Relaxed structures from a DFT study of the aqueous cleavage of the In-O bond of In(OH)F(H2O)-OIn(OH)2(H2O) (a cluster model of In2O3) by F⁻; 3 further explicit waters

They can include metastable forms and fragments. Learned potentials proposed many of the starting structures.

The reactants' complex (2 F, 13 H, 2 In and 9 O atoms, charge -1, singlet), relaxed in B3LYP-D4 in a continuum of water:
26
pbc="F F F"
O -0.287 -2.348 2.986
In 0.226 -1.358 1.267
O 1.387 -2.026 -0.336
O -1.54 -2.264 0.173
O -0.448 0.594 0.793
In 0.658 1.665 -0.803
O 2.236 1.717 0.574
O 0.546 -0.187 -1.995
F 1.785 2.544 -2.332
F -1.858 -1.028 -1.99
O 2.082 -0.324 2.102
O -2.944 1.035 -0.687
O -0.993 2.914 -1.02
H 0.311 -2.078 3.7
H 2.328 -1.945 -0.119
H -1.706 -1.785 -0.714
H -2.368 -2.205 0.674
H 3.084 1.878 0.134
H 0.974 -0.92 -1.44
H -1.388 0.593 0.524
H 1.964 -0.011 3.013
H 2.216 0.517 1.521
H -2.333 1.786 -0.895
H -2.604 0.286 -1.234
H -0.909 3.436 -1.832
H -0.418 -0.485 -2.062

The products' complex (2 F, 13 H, 2 In and 9 O atoms, charge -1, singlet), relaxed in B3LYP-D4 in a continuum of water:
26
pbc="F F F"
O 3.844 0.023 -0.429
In 1.814 -0.121 -0.003
O 1.407 1.04 -2.006
O 0.99 1.605 0.91
O 0.8 -1.668 -1.031
In -2.323 0.361 -0.797
O -1.59 -1.611 -0.236
O -1.103 1.706 -1.813
F -3.115 -0.49 -2.522
F -4.185 0.796 -0.061
O 1.635 -1.252 1.801
O -0.913 -1.323 2.358
O -1.492 1.092 1.143
H 4.348 -0.399 0.283
H 1.917 1.863 -2.057
H -0.612 -1.685 -0.606
H 1.1 2.367 0.321
H -1.462 -1.65 0.749
H -1.455 1.833 -2.707
H 0.819 -1.491 -1.983
H 0.095 -1.325 2.215
H 2.101 -0.791 2.513
H -1.097 -1.893 3.118
H -0.496 1.355 1.034
H -1.456 0.337 1.774
H 0.43 1.323 -1.966

An intermediate (2 F, 13 H, 2 In and 9 O atoms, charge -1, singlet), relaxed in B3LYP-D4 in a continuum of water:
26
pbc="F F F"
O 3.88 -0.185 -0.497
In 1.895 0.126 0.008
O 1.758 1.366 -1.947
O 1.124 1.869 0.904
O 0.308 -0.972 -0.932
In -1.655 -0.042 -1.183
O -2.324 -1.773 0.199
O -0.776 1.535 -2.298
F -2.073 -1.289 -2.804
F -3.62 0.653 -1.121
O 1.664 -1.113 1.735
O -0.867 -1.145 2.341
O -1.359 1.09 0.789
H 4.265 -0.807 0.138
H 0.751 1.475 -2.133
H -1.844 -1.673 1.068
H 1.314 2.639 0.348
H -3.271 -1.735 0.409
H -1.115 2.394 -2.005
H 0.218 -1.844 -0.518
H 0.138 -1.157 2.169
H 2.226 -0.799 2.458
H -1.005 -1.427 3.256
H -0.43 1.5 0.818
H -1.326 0.42 1.509
H 2.124 0.894 -2.711

A reactant or product on its own (1 F, 7 H, 2 In and 6 O atoms, singlet), relaxed in B3LYP-D4 in a continuum of water:
16
pbc="F F F"
O 1.362 -1.189 -1.98
In 1.583 -0.942 0.025
O 3.038 -1.439 1.338
O -0.219 -1.883 0.859
O 0.842 1.06 0.247
In -1.129 1.409 -0.484
O -1.725 3.348 -0.509
O -2.07 -0.163 0.486
F -0.717 0.744 -2.386
H 0.657 -0.564 -2.248
H 3.899 -1.431 0.889
H -0.157 -2.095 1.805
H -1.025 -1.245 0.742
H -2.484 3.456 0.086
H -2.84 -0.479 -0.012
H 0.984 1.413 1.141
